Relaxed point defects in BiNbK2O6 (P23)

Each is one defect in a periodic cell, named by the atoms that it adds and removes. Nearby atoms may have rearranged, and its site needn't be the most stable one. Unless it was free, the lattice is the bulk crystal's, which may come from another functional.

Nb in place of one O atom (Bi6K12Nb7O35, charge +5), relaxed in r2SCAN:
60
Lattice="9.8799 0 0 0 9.8799 0 0 0 9.8799" pbc="T T T"
O 0.305 6.341 0.038
O 7.148 6.752 0.111
Nb 5.012 6.743 0.249
O 9.54 0.955 0.441
O 3.015 6.819 0.468
O 1.864 2.556 1.143
O 5.348 5.111 1.316
O 4.747 2.478 1.359
K 1.502 8.817 1.385
Bi 4.827 0.336 1.516
K 8.092 8.868 1.482
O 9.225 4.127 1.591
O 5.139 8.046 1.602
Nb 0.253 2.074 1.733
O 3.312 0.237 2.913
O 6.405 0.516 2.866
K 6.859 3.125 2.889
O 9.861 7.023 3.023
O 0.119 0.516 3.241
K 3.25 6.853 3.191
K 3.226 3.233 3.427
Nb 9.725 5.109 3.449
O 0.194 3.088 3.545
K 6.51 6.72 3.467
O 8.352 5.055 4.613
O 7.868 8.624 4.558
O 1.27 5.145 4.706
Bi 0.052 8.444 4.673
Nb 6.473 0.159 4.823
O 2.095 8.479 4.759
O 5.015 8.72 4.762
Nb 3.414 0.212 4.928
O 4.893 1.473 4.958
O 7.793 1.711 5.003
Bi 9.869 1.699 5.08
O 2.089 1.582 5.182
O 9.842 7.026 6.185
O 9.833 9.864 6.265
K 6.468 3.554 6.431
O 0.052 3.169 6.53
Nb 0.252 5.128 6.532
K 3.725 6.748 6.517
O 6.468 0.131 6.839
O 3.41 9.667 6.903
K 7.611 7.717 7.409
O 1.722 5.284 7.647
O 8.564 5.155 7.707
K 2.124 1.979 8.042
K 1.369 8.419 8.146
K 8.252 1.49 8.195
Bi 4.959 0.031 8.254
O 4.885 2.26 8.354
O 5.129 7.757 8.471
O 4.354 4.974 8.847
O 7.198 3.57 9.572
Nb 5.279 3.51 9.734
O 3.48 0.066 9.777
Bi 2.093 5.058 9.77
Bi 8.45 5.251 9.78
O 6.294 0.308 9.85

Nb in place of one O atom (Bi6K12Nb7O35, charge +7), loosely relaxed in r2SCAN:
60
Lattice="9.8799 0 0 0 9.8799 0 0 0 9.8799" pbc="T T T"
O 0.109 3.42 0.032
O 6.94 3.391 0.052
Bi 1.581 4.962 0.055
O 9.87 6.307 0.056
Nb 5.369 6.375 0.147
O 7.184 6.642 0.122
O 3.047 3.466 0.181
Nb 4.976 3.397 0.267
O 4.49 7.996 1.015
K 1.367 1.566 1.456
O 5.056 5.024 1.48
O 5.103 2.121 1.685
K 8.76 8.237 1.725
Bi 4.906 0.037 1.954
O 8.476 4.95 2.111
O 1.629 4.98 2.115
K 7.799 2.356 2.279
O 6.818 9.839 2.629
K 2.751 7.175 2.812
O 3.145 0.351 2.936
O 0.26 2.93 3.401
Nb 0.025 4.942 3.425
K 3.276 3.396 3.526
K 6.613 6.252 3.498
O 0.216 6.949 3.48
O 0.187 9.823 3.596
O 4.974 8.858 4.133
O 7.743 1.444 4.752
Nb 6.692 9.777 4.778
Bi 0.066 1.569 4.931
O 8.653 4.977 4.917
O 7.808 8.308 4.872
Nb 3.331 9.849 4.947
O 1.384 4.914 5.03
O 2.236 1.463 5.142
Bi 0.138 8.26 5.053
O 2.317 8.306 5.21
O 5.017 1.047 5.585
K 6.698 3.567 6.102
O 0.004 0.016 6.391
O 9.773 2.9 6.466
Nb 0.137 4.911 6.503
K 3.45 6.02 6.466
O 9.844 6.915 6.591
K 7.127 6.907 7.016
O 6.862 9.627 7.024
O 3.373 9.617 7.306
Bi 5.218 0.749 7.663
K 2.166 2.274 7.755
O 8.411 4.785 7.789
O 1.569 4.859 7.849
O 5.002 2.67 8.157
O 4.97 7.627 8.315
K 8.531 1.727 8.352
K 9.738 8.459 8.587
O 4.99 5.072 8.762
Nb 3.526 8.487 8.992
O 2.425 7.106 9.479
O 4.251 0.35 9.743
Bi 8.426 4.822 9.858

Nb in place of one O atom (Bi6K12Nb7O35, charge -1), loosely relaxed in r2SCAN:
60
Lattice="9.8799 0 0 0 9.8799 0 0 0 9.8799" pbc="T T T"
O 2.962 6.564 0.02
O 6.389 0.027 0.173
O 2.154 9.317 1.187
O 4.946 4.913 1.278
O 4.942 2.137 1.413
K 8.234 8.28 1.387
K 1.285 2.025 1.485
O 5.158 7.619 1.511
Bi 5.019 9.767 1.83
O 1.582 4.722 2.011
O 8.433 5.207 2.086
K 7.574 2.276 2.273
O 9.683 0.156 2.81
O 0.553 7.195 2.787
Nb 1.339 8.971 2.784
K 3.378 6.304 2.852
O 6.705 9.748 3.086
Nb 0.13 5.108 3.291
K 3.545 3.175 3.371
O 9.722 3.241 3.433
K 6.665 6.613 3.555
O 2.301 0.773 3.772
O 2.536 8.196 4.262
O 4.877 1.277 4.798
O 1.44 5.075 4.873
O 8.831 5.635 4.898
O 7.719 1.635 5.023
Bi 9.868 1.657 4.984
O 5.049 8.495 4.965
Nb 3.562 9.728 5.011
Nb 6.611 0.054 5.051
O 7.771 8.423 5.228
Bi 0.027 8.328 5.435
O 9.755 3.129 6.502
Nb 0.068 5.058 6.477
K 6.476 3.568 6.591
K 3.375 6.557 6.562
O 2.97 9.763 6.743
O 9.809 0.076 6.776
O 6.337 0.176 7.026
O 0.341 7.024 6.968
K 2.288 2.358 7.495
O 1.668 4.892 7.666
O 8.382 5.094 7.675
K 7.589 7.742 7.721
O 4.92 2.317 8.249
O 4.97 7.753 8.328
K 8.311 1.555 8.363
Bi 4.854 0.125 8.498
O 4.981 4.995 8.514
K 1.509 8.511 8.725
O 0.008 3.55 9.741
O 2.914 3.366 9.816
O 7.013 3.384 9.781
Bi 1.633 4.997 9.773
Bi 8.334 4.973 9.823
O 0.042 6.386 9.795
Nb 4.998 6.513 9.766
O 7.009 6.514 9.847
Nb 4.954 3.408 9.874

Nb in place of one O atom (Bi6K12Nb7O35, charge +2, atomic moments summing to 0.9 μB), loosely relaxed in r2SCAN:
60
Lattice="9.8799 0 0 0 9.8799 0 0 0 9.8799" pbc="T T T"
Nb 4.953 3.425 0.087
O 2.966 6.583 0.078
O 6.33 0.116 0.239
O 5.014 4.955 1.327
K 8.175 8.37 1.303
O 2.041 9.401 1.252
K 1.392 2.055 1.48
O 4.865 2.206 1.529
O 5.182 7.668 1.521
Bi 4.885 9.811 1.811
O 1.596 4.762 2.039
O 8.48 5.09 2.098
K 7.553 2.305 2.263
O 0.513 7.241 2.736
Nb 1.281 8.963 2.836
K 3.395 6.335 2.895
O 9.625 0.256 3.073
O 6.559 9.836 3.069
Nb 0.163 5.058 3.282
O 9.834 3.121 3.442
K 6.65 6.46 3.424
K 3.523 3.275 3.536
O 2.646 8.405 4.117
O 2.043 1.005 4.163
Bi 9.868 1.573 4.819
O 1.444 5.207 4.833
O 8.858 5.663 4.886
Nb 6.623 0.028 4.994
O 4.85 1.345 4.957
O 7.773 1.618 4.984
O 7.755 8.392 5.055
O 5.009 8.605 5.149
Nb 3.535 9.867 5.186
Bi 9.833 8.041 5.289
O 0.13 0.133 6.301
O 0.161 3.021 6.275
Nb 0.092 5.003 6.497
K 6.356 3.416 6.574
K 3.416 6.54 6.581
O 6.611 0.177 7.029
O 0.115 6.996 7.034
O 3.095 9.785 6.965
K 7.211 7.192 7.285
K 2.369 2.41 7.518
O 8.431 4.783 7.633
O 1.648 4.935 7.657
K 8.545 1.654 8.236
O 4.861 2.227 8.34
Bi 5.088 0.107 8.401
O 4.891 7.825 8.384
O 4.972 5.007 8.564
K 1.461 8.467 8.745
O 2.939 3.447 9.825
O 6.991 3.355 9.771
O 0.044 3.543 9.76
Bi 8.334 4.931 9.82
Bi 1.618 5.031 9.786
O 0.011 6.369 9.799
Nb 4.992 6.513 9.832
O 7.027 6.512 9.781

Nb in place of one K atom (Bi6K11Nb7O36, charge +4), loosely relaxed in r2SCAN:
60
Lattice="9.8799 0 0 0 9.8799 0 0 0 9.8799" pbc="T T T"
O 3.426 0.169 0.045
O 6.946 6.559 0.027
O 6.837 3.323 0.052
O 9.799 3.505 0.086
Bi 1.6 4.877 0.078
Bi 8.16 4.9 0.129
Nb 4.886 6.711 0.102
O 6.188 0.386 0.193
O 9.857 6.105 0.739
O 4.871 5.009 1.12
K 1.32 1.194 1.214
O 4.963 7.916 1.522
Bi 4.712 0.209 1.722
K 8.076 8.38 1.692
K 7.785 2.086 2.178
O 3.959 2.326 2.259
O 1.795 4.695 2.304
O 8.059 4.781 2.291
K 2.613 7.207 2.637
O 6.343 0.107 2.987
O 3.201 9.665 3.025
Nb 9.747 5.069 3.069
O 0.089 6.95 3.325
O 0.537 3.061 3.406
Nb 2.781 3.177 3.439
O 9.857 0.079 3.474
K 5.972 6.238 3.511
O 3.656 4.312 4.533
O 2.25 1.71 4.72
O 9.114 4.909 4.829
O 7.71 8.37 4.801
Bi 0.058 1.635 4.918
O 7.8 1.603 4.935
Bi 9.807 8.352 4.921
Nb 6.521 0.132 4.995
O 4.898 1.21 4.999
O 4.933 8.491 5.036
Nb 3.466 9.66 5.035
O 2.02 8.328 5.089
K 5.97 3.493 5.978
O 0.042 0.087 6.334
O 0.086 3.032 6.471
K 3.483 6.376 6.478
O 9.776 6.917 6.457
Nb 9.693 4.971 6.737
O 3.307 0.025 7.009
O 6.49 0.035 6.99
K 2.546 2.573 7.223
K 7.174 7.354 7.28
O 8.187 4.883 7.829
O 1.379 5.103 7.826
K 8.241 1.673 8.188
O 4.975 2.224 8.222
K 1.515 8.37 8.273
Bi 4.897 0.122 8.366
O 4.979 5.071 8.35
O 4.86 7.879 8.419
Nb 4.902 3.673 9.522
O 2.918 3.328 9.728
O 2.867 6.524 9.852

Nb in place of one K atom (Bi6K11Nb7O36, charge +3, atomic moments summing to 0.9 μB), loosely relaxed in r2SCAN:
60
Lattice="9.8799 0 0 0 9.8799 0 0 0 9.8799" pbc="T T T"
O 3.452 0.187 0.039
O 6.943 6.543 0.022
O 6.795 3.299 0.118
O 9.72 3.453 0.109
Bi 1.641 4.851 0.069
Nb 4.865 6.736 0.089
O 6.208 0.403 0.192
Bi 8.142 4.873 0.163
O 9.793 6.06 0.867
O 4.824 5.035 1.091
K 1.344 1.253 1.186
O 4.971 7.936 1.528
Bi 4.725 0.226 1.72
K 8.079 8.344 1.7
K 7.868 2.023 2.135
O 3.946 2.348 2.322
O 8.031 4.715 2.344
O 1.819 4.705 2.428
K 2.53 7.266 2.546
O 6.349 0.116 2.983
O 3.204 9.686 3.021
Nb 9.742 5.058 3.058
O 0.502 3.026 3.403
O 0.054 6.956 3.352
O 9.858 0.056 3.475
Nb 2.772 3.2 3.5
K 5.937 6.244 3.484
O 3.663 4.278 4.644
O 2.231 1.685 4.732
O 9.107 4.915 4.839
O 7.687 8.358 4.786
Bi 0.045 1.613 4.924
O 7.791 1.609 4.916
Bi 9.781 8.344 4.942
Nb 6.522 0.133 4.999
O 4.906 1.205 5.009
O 4.916 8.493 5.03
Nb 3.448 9.663 5.032
O 2.013 8.328 5.091
K 6.048 3.523 5.931
O 0.013 0.073 6.345
O 0.085 2.998 6.476
K 3.469 6.411 6.492
O 9.752 6.934 6.493
Nb 9.694 4.955 6.739
O 6.52 0.006 6.981
O 3.314 0.056 7.005
K 2.628 2.66 7.146
K 7.128 7.28 7.239
O 1.408 5.079 7.731
O 8.195 4.846 7.838
O 5.078 2.241 8.143
K 8.206 1.717 8.194
O 4.975 5.089 8.315
K 1.508 8.409 8.256
Bi 4.924 0.154 8.35
O 4.9 7.924 8.404
Nb 4.909 3.683 9.49
O 3.013 3.207 9.716
O 2.903 6.636 9.795

Bi in place of one O atom (Bi7K12Nb6O35, charge +1), loosely relaxed in r2SCAN:
60
Lattice="9.8799 0 0 0 9.8799 0 0 0 9.8799" pbc="T T T"
O 6.326 0.237 0.015
O 6.882 6.519 0
O 3.414 0.243 0.107
O 0.483 1.015 0.075
O 2.721 3.372 0.081
Nb 4.869 3.553 0.096
Bi 1.541 5.415 0.235
Bi 1.959 1.753 1.263
K 8.171 8.521 1.291
O 4.67 5.106 1.358
K 1.353 8.591 1.463
Bi 4.943 0.093 1.634
O 4.77 2.229 1.593
O 5.027 7.874 1.566
K 7.844 2.188 1.982
O 8.321 5.072 2.184
O 6.549 0.075 2.907
O 3.316 9.83 2.918
O 0.248 3.155 3.201
K 3.195 6.851 3.197
O 0.167 7.024 3.258
O 0.06 0.128 3.4
K 6.509 6.635 3.439
Nb 9.593 5.083 3.574
K 3.653 3.431 3.718
Bi 0.094 1.743 4.813
O 7.828 1.656 4.77
Nb 6.56 0.18 4.925
O 4.951 1.392 4.88
O 2.193 1.618 4.923
O 1.253 5.089 4.937
O 8.395 5.137 4.947
Bi 0.035 8.439 4.869
O 7.798 8.49 4.893
O 4.993 8.672 4.919
Nb 3.448 0.054 4.97
O 2.143 8.448 4.966
O 0.009 0.177 6.254
O 9.778 3.092 6.386
K 6.473 3.452 6.542
O 0.079 7.102 6.465
Nb 0.061 5.1 6.604
K 3.256 6.712 6.807
O 6.509 0.288 6.928
O 3.362 0.002 6.968
K 7.519 7.671 7.49
K 2.144 2.355 7.608
O 8.301 5.106 7.562
O 1.358 5.011 8.003
Bi 4.921 0.264 8.308
K 8.439 1.577 8.307
O 4.709 2.321 8.318
K 1.261 8.811 8.288
O 4.986 8.023 8.442
O 4.707 5.114 8.642
O 6.726 3.43 9.782
Bi 8.356 5.057 9.805
Nb 4.927 6.668 9.837
O 9.784 6.827 9.796
O 2.887 6.95 9.842

Bi in place of one O atom (Bi7K12Nb6O35, charge +3), loosely relaxed in r2SCAN:
60
Lattice="9.8799 0 0 0 9.8799 0 0 0 9.8799" pbc="T T T"
O 3.314 0.082 0.008
O 0.107 3.616 0.065
Bi 1.656 5.072 0.066
Nb 4.955 6.491 0.055
Nb 4.969 3.397 0.189
O 2.949 3.453 0.174
O 6.951 6.573 0.222
O 6.142 9.825 0.334
K 1.472 1.656 1.36
O 4.9 4.991 1.44
K 8.2 8.589 1.395
K 1.506 8.243 1.497
O 5.02 2.25 1.674
O 4.393 7.578 1.808
Bi 4.707 0.059 1.889
O 8.517 4.884 2.076
O 1.795 5.471 2.239
K 7.648 2.285 2.297
O 6.582 9.781 3.1
O 9.577 7.027 3.22
O 0.302 3.008 3.263
O 9.76 0.041 3.365
Nb 0.036 4.992 3.408
K 6.827 6.499 3.418
Bi 3.454 6.612 3.445
K 3.457 3.308 3.527
O 2.195 8.236 4.207
O 2.254 1.218 4.456
O 4.729 8.281 4.714
Bi 0.184 1.591 4.784
Bi 0.008 8.287 4.791
O 4.892 1.089 4.906
O 8.712 4.916 4.887
O 1.443 5.148 4.881
Nb 6.685 0.08 4.985
O 7.892 1.545 5.073
Nb 3.465 9.717 5.129
O 7.793 8.379 5.158
O 0.348 9.856 6.175
O 0.247 2.936 6.342
O 0.185 7 6.426
Nb 0.177 4.982 6.496
K 6.363 3.589 6.616
K 3.509 6.429 6.864
O 6.372 0.066 7.026
O 3.313 9.646 6.982
K 7.558 7.534 7.607
K 2.374 2.297 7.707
O 8.484 4.939 7.71
O 1.562 4.895 7.793
K 8.389 1.716 8.114
K 1.358 8.445 8.281
Bi 4.904 0.054 8.515
O 4.914 2.174 8.474
O 5.02 7.837 8.524
O 4.968 5.035 8.703
O 2.903 6.652 9.613
O 6.993 3.427 9.797
Bi 8.339 4.999 9.857
O 0.006 6.471 9.853

Bi in place of one O atom (Bi7K12Nb6O35, charge +5), loosely relaxed in r2SCAN:
60
Lattice="9.8799 0 0 0 9.8799 0 0 0 9.8799" pbc="T T T"
Nb 4.834 3.451 0.03
O 6.267 9.838 0.008
O 2.787 6.652 0.068
O 6.785 6.618 0.153
K 1.242 1.842 1.293
O 4.835 4.963 1.312
O 4.886 2.044 1.377
K 8.39 8.391 1.359
O 4.393 7.911 1.593
Bi 5.063 9.871 1.724
O 1.578 4.923 2.072
O 8.44 5.004 2.096
Bi 1.812 8.519 2.327
K 7.385 2.554 2.394
O 3.277 0.31 2.776
O 6.711 9.811 2.857
O 0.276 7.043 3.19
O 9.878 2.894 3.302
K 3.362 3.099 3.305
O 0.19 9.763 3.341
Nb 0.097 4.882 3.352
K 6.693 6.431 3.374
K 3.559 6.059 3.461
O 2.3 8.321 4.423
O 4.99 1.303 4.844
O 7.807 1.46 4.828
O 5.009 8.613 4.803
O 2.13 1.445 4.896
Bi 0.023 1.551 4.868
O 1.369 4.833 4.874
O 8.694 5.249 4.871
Bi 0.08 8.195 4.928
O 7.853 8.304 4.893
Nb 6.638 9.77 4.892
Nb 3.522 0.119 5.001
O 0.117 9.832 6.246
O 9.78 2.924 6.416
K 6.481 3.425 6.415
Nb 9.861 4.905 6.464
O 0.339 6.98 6.513
K 3.311 6.545 6.604
O 6.669 0.071 6.9
O 3.368 9.815 6.938
K 2.457 2.594 7.301
K 7.586 7.496 7.528
O 1.488 5.005 7.725
O 8.371 4.994 7.708
Bi 5.095 0.067 8.15
O 4.856 2.095 8.333
K 8.424 1.693 8.373
O 4.774 7.926 8.441
K 1.372 8.442 8.401
O 4.776 5.072 8.577
O 6.834 3.497 9.736
O 2.867 3.437 9.832
O 9.797 3.614 9.821
Bi 1.486 5.047 9.829
Nb 4.817 6.503 9.833
O 9.77 6.493 9.818
Bi 8.221 5.039 9.868

Bi in place of one O atom (Bi7K12Nb6O35, charge -1), loosely relaxed in r2SCAN:
60
Lattice="9.8799 0 0 0 9.8799 0 0 0 9.8799" pbc="T T T"
O 6.335 0.213 0.036
O 2.744 3.294 0.032
O 3.463 0.194 0.073
Nb 4.856 3.528 0.081
Bi 1.637 5.465 0.077
O 6.899 6.48 0.06
O 0.41 1.123 0.168
O 4.605 5.091 1.349
Bi 1.84 1.927 1.384
K 1.361 8.67 1.44
K 8.141 8.463 1.454
Bi 4.924 0.087 1.641
O 4.797 2.24 1.62
O 5.073 7.85 1.577
K 7.707 2.267 2.108
O 0.826 3.832 2.305
O 8.198 5.041 2.271
O 6.524 0.065 2.915
O 3.306 9.792 2.914
K 3.21 6.887 3.164
O 0.28 6.974 3.208
O 9.851 0.002 3.385
Nb 9.749 5.106 3.42
K 6.474 6.501 3.573
K 3.596 3.444 3.747
Bi 9.819 1.831 4.812
O 4.902 1.35 4.902
O 2.204 1.59 4.937
O 7.595 1.625 4.856
O 1.238 4.868 4.92
O 8.514 4.944 4.898
Bi 0.042 8.447 4.88
O 2.151 8.405 4.949
O 7.773 8.393 4.903
O 4.962 8.61 4.924
Nb 6.514 0.043 4.955
Nb 3.38 0.106 4.973
O 9.844 0.218 6.225
O 0.108 7.092 6.415
K 6.525 3.426 6.566
Nb 9.831 4.985 6.557
O 9.688 3.068 6.684
K 3.249 6.791 6.797
O 6.499 0.221 6.968
O 3.335 9.826 6.995
K 2.182 2.39 7.552
O 8.259 5.228 7.615
K 7.697 7.773 7.659
O 1.395 5.089 7.873
Bi 4.913 0.207 8.319
O 4.762 2.287 8.317
K 1.208 8.882 8.291
K 8.36 1.541 8.4
O 5.107 7.965 8.404
O 4.682 5.095 8.646
O 6.728 3.436 9.795
Nb 4.95 6.665 9.842
O 2.954 7.088 9.776
Bi 8.391 5.042 9.873
O 9.781 6.842 9.873

Bi in place of one O atom (Bi7K12Nb6O35, charge +2, atomic moments summing to 0.9 μB), loosely relaxed in r2SCAN:
60
Lattice="9.8799 0 0 0 9.8799 0 0 0 9.8799" pbc="T T T"
O 6.312 0.188 0.012
O 2.807 3.379 0.038
O 3.408 0.315 0.104
O 0.448 0.937 0.116
Nb 4.9 3.579 0.094
Bi 1.51 5.283 0.221
O 6.792 6.811 0.248
Bi 1.938 1.73 1.243
K 8.465 8.88 1.192
O 4.619 5.117 1.343
O 4.937 2.257 1.53
Bi 4.945 0.094 1.638
O 4.626 7.893 1.6
K 1.65 8.457 1.609
K 7.807 2.214 2.023
O 8.425 4.94 2.093
O 3.325 0.243 2.923
O 6.56 9.841 2.887
O 0.251 3.115 3.225
K 6.626 6.834 3.158
O 0.129 6.97 3.257
O 0.083 0.088 3.398
K 3.297 6.582 3.477
Nb 9.596 5.039 3.605
K 3.698 3.303 3.661
O 7.834 1.622 4.751
Bi 0.107 1.704 4.816
Nb 6.56 0.181 4.928
O 4.985 1.38 4.916
O 8.365 5.101 4.947
Bi 0.014 8.401 4.866
O 2.144 8.435 4.886
O 7.791 8.474 4.907
O 4.951 8.662 4.877
Nb 3.44 0.032 4.974
O 2.187 1.62 4.972
O 1.219 5.051 4.95
O 0.009 0.138 6.252
O 9.747 3.071 6.387
K 6.478 3.481 6.456
O 0.073 7.054 6.467
Nb 0.01 5.053 6.622
K 3.186 6.686 6.84
O 6.511 0.227 6.932
O 3.358 0.039 6.969
K 7.385 7.608 7.399
K 2.223 2.401 7.543
O 8.264 5.084 7.643
O 1.304 4.93 8.01
Bi 4.922 0.284 8.303
K 8.42 1.607 8.302
O 4.834 2.36 8.33
K 1.246 8.825 8.311
O 4.89 8.045 8.454
O 4.868 5.176 8.64
O 2.78 6.829 9.674
O 6.85 3.566 9.825
Bi 8.158 5.302 9.848
Nb 4.805 6.714 9.848
O 9.753 6.79 9.814

Bi in place of one O atom (Bi7K12Nb6O35, charge +4, atomic moments summing to 0.9 μB), loosely relaxed in r2SCAN:
60
Lattice="9.8799 0 0 0 9.8799 0 0 0 9.8799" pbc="T T T"
Nb 4.947 6.468 0.038
O 3.374 0.055 0.11
O 0.106 3.618 0.071
Bi 1.642 5.081 0.071
Nb 4.957 3.395 0.204
O 2.955 3.467 0.166
O 6.933 6.563 0.205
O 6.242 9.843 0.249
K 1.483 1.667 1.376
O 4.875 5.001 1.444
K 8.243 8.537 1.374
K 1.503 8.264 1.506
O 4.982 2.186 1.678
Bi 4.84 0.01 1.807
O 4.413 7.623 1.841
O 8.515 4.891 2.077
O 1.8 5.483 2.241
K 7.671 2.29 2.298
O 6.561 9.74 3.057
O 9.579 7.027 3.217
O 0.307 3.014 3.266
O 9.736 0.043 3.363
Nb 0.029 4.994 3.414
K 6.81 6.487 3.42
Bi 3.417 6.595 3.456
K 3.466 3.293 3.56
O 2.194 8.236 4.222
O 2.255 1.186 4.416
Bi 0.188 1.594 4.776
Bi 0.001 8.287 4.782
O 4.717 8.3 4.763
O 4.874 1.073 4.871
O 8.708 4.914 4.889
O 1.445 5.17 4.883
Nb 6.668 0.083 5.025
O 7.876 1.526 5.048
O 7.772 8.394 5.115
Nb 3.446 9.71 5.162
O 0.363 9.856 6.161
O 0.242 2.943 6.332
O 0.146 7.005 6.421
Nb 0.167 4.988 6.496
K 6.385 3.599 6.596
K 3.507 6.423 6.85
O 6.383 0.075 7.001
O 3.305 9.706 7.04
K 7.544 7.515 7.582
K 2.383 2.362 7.68
O 8.483 4.932 7.722
O 1.552 4.925 7.799
K 8.409 1.729 8.148
K 1.328 8.42 8.275
Bi 4.921 0.058 8.491
O 4.91 2.155 8.491
O 5.004 7.859 8.539
O 4.96 5.014 8.701
O 2.91 6.657 9.641
O 6.964 3.444 9.832
Bi 8.342 5.002 9.863
O 0.001 6.48 9.862

Bi in place of one K atom (Bi7K11Nb6O36, charge +4), relaxed in r2SCAN:
60
Lattice="9.8799 0 0 0 9.8799 0 0 0 9.8799" pbc="T T T"
Bi 1.598 4.977 0.014
Nb 4.937 6.437 0.013
O 6.421 9.857 0.03
O 2.996 3.437 0.102
O 5.204 5.007 1.209
O 5.078 7.761 1.426
K 1.522 1.518 1.523
O 5 2.128 1.463
K 8.404 8.403 1.479
Bi 4.978 0.013 1.596
O 8.319 5.037 2.033
O 1.462 5.004 2.129
K 7.547 2.377 2.352
K 2.361 7.539 2.381
O 3.439 0.094 2.994
O 6.565 9.777 3.009
Nb 9.741 5.004 3.338
O 0.099 2.996 3.439
K 3.361 3.37 3.361
K 6.351 6.411 3.422
O 9.733 7.033 3.411
O 9.731 9.878 3.577
Nb 6.437 0.015 4.933
O 8.53 4.961 4.895
O 2.13 1.464 5.001
Bi 0.013 1.6 4.98
O 1.214 5.194 5.005
O 2.038 8.32 5.036
Bi 9.794 8.325 5.015
O 4.9 8.529 4.956
Nb 3.34 9.748 5.002
O 7.762 1.425 5.079
O 5.006 1.212 5.196
O 7.562 8.031 5.251
K 6.41 3.424 6.35
O 9.862 0.033 6.425
Nb 0.021 4.938 6.437
K 3.43 6.353 6.406
O 9.775 3.014 6.566
O 9.546 7.138 6.791
O 3.411 9.728 7.03
O 6.792 9.545 7.135
Bi 7.365 7.364 7.361
K 2.378 2.354 7.546
O 8.028 5.252 7.557
O 1.43 5.08 7.76
O 5.252 7.561 8.026
O 5.036 2.036 8.319
Bi 5.014 9.791 8.32
K 8.404 1.482 8.399
K 1.485 8.396 8.402
O 4.953 4.897 8.528
O 7.138 6.793 9.542
Nb 5.004 3.339 9.745
O 7.033 3.41 9.726
O 9.877 3.574 9.73
Bi 8.324 5.014 9.787
O 3.012 6.564 9.776
O 0.032 6.42 9.854
O 3.575 9.73 9.873

Bi in place of one K atom (Bi7K11Nb6O36, charge +2), loosely relaxed in r2SCAN:
60
Lattice="9.8799 0 0 0 9.8799 0 0 0 9.8799" pbc="T T T"
Bi 1.602 4.972 0.013
O 3.538 9.766 0.005
O 6.405 9.847 0.013
O 2.955 3.396 0.109
Nb 4.956 6.425 0.081
O 5.097 4.96 1.278
K 1.523 1.522 1.526
O 4.99 2.127 1.497
O 4.997 7.762 1.49
K 8.359 8.363 1.488
Bi 4.971 0.017 1.602
O 8.341 4.939 2.035
O 1.495 4.991 2.123
K 7.559 2.336 2.316
K 2.328 7.552 2.345
O 3.394 0.099 2.953
O 6.555 9.772 2.986
Nb 9.761 4.971 3.327
O 0.106 2.955 3.395
K 3.375 3.381 3.375
O 9.73 6.996 3.357
O 9.763 0.008 3.537
K 6.431 6.487 3.465
O 8.57 4.935 4.89
O 2.039 8.344 4.941
O 4.894 8.565 4.93
Nb 6.423 0.078 4.953
O 2.124 1.496 4.988
O 7.759 1.494 4.993
Bi 0.013 1.604 4.973
O 1.283 5.082 4.957
Bi 9.778 8.314 4.958
Nb 3.332 9.767 4.97
O 4.958 1.279 5.082
O 7.631 8.181 5.26
O 9.85 0.018 6.409
K 6.489 3.463 6.433
Nb 0.087 4.958 6.422
K 3.471 6.433 6.485
O 9.767 2.992 6.556
O 9.793 7.036 6.599
O 3.356 9.724 6.993
O 6.598 9.793 7.034
Bi 7.547 7.538 7.543
K 2.337 2.318 7.558
O 8.177 5.263 7.627
O 1.498 4.993 7.758
O 5.266 7.629 8.179
O 4.937 2.038 8.344
Bi 4.956 9.777 8.309
K 8.366 1.487 8.356
K 1.49 8.357 8.363
O 4.927 4.893 8.566
O 6.996 3.354 9.719
Nb 4.97 3.333 9.762
O 0.008 3.536 9.763
Bi 8.311 4.954 9.772
O 0.015 6.404 9.842
O 2.991 6.556 9.77
O 7.039 6.6 9.787

Bi in place of one K atom (Bi7K11Nb6O36, charge +3, atomic moments summing to 0.8 μB), loosely relaxed in r2SCAN:
60
Lattice="9.8799 0 0 0 9.8799 0 0 0 9.8799" pbc="T T T"
Bi 1.6 4.966 0.029
O 3.548 9.767 0.003
O 6.408 9.86 0.026
O 2.984 3.419 0.114
Nb 4.932 6.445 0.054
O 5.171 4.991 1.243
K 1.518 1.515 1.519
O 4.996 2.141 1.482
O 5.042 7.772 1.464
K 8.363 8.373 1.484
Bi 4.967 0.031 1.597
O 8.328 5.003 2.042
O 1.48 4.999 2.138
K 7.56 2.368 2.339
K 2.343 7.557 2.369
O 3.422 0.106 2.982
O 6.557 9.802 2.989
Nb 9.752 4.999 3.344
O 0.112 2.984 3.421
K 3.363 3.371 3.36
K 6.38 6.44 3.435
O 9.747 7.019 3.381
O 9.765 0.006 3.549
Nb 6.445 0.053 4.928
O 8.548 4.949 4.903
O 4.907 8.546 4.946
O 2.142 1.483 4.993
O 7.773 1.462 5.044
Bi 0.031 1.6 4.967
O 1.247 5.163 4.988
O 2.046 8.329 5.003
Bi 9.795 8.323 4.981
Nb 3.347 9.756 4.997
O 4.991 1.243 5.164
O 7.615 8.141 5.178
O 9.866 0.029 6.411
K 6.44 3.434 6.379
Nb 0.059 4.933 6.443
K 3.441 6.38 6.438
O 9.801 2.994 6.556
O 9.627 7.083 6.691
O 3.381 9.744 7.016
O 6.692 9.627 7.082
Bi 7.361 7.36 7.358
K 2.369 2.34 7.558
O 8.14 5.178 7.611
O 1.467 5.043 7.77
O 5.178 7.614 8.142
O 5.001 2.044 8.329
Bi 4.981 9.791 8.32
K 8.375 1.486 8.359
K 1.488 8.358 8.371
O 4.944 4.904 8.547
O 7.084 6.692 9.623
O 7.018 3.38 9.742
Nb 4.998 3.346 9.753
O 0.006 3.548 9.764
Bi 8.321 4.98 9.79
O 2.992 6.556 9.798
O 0.027 6.406 9.857
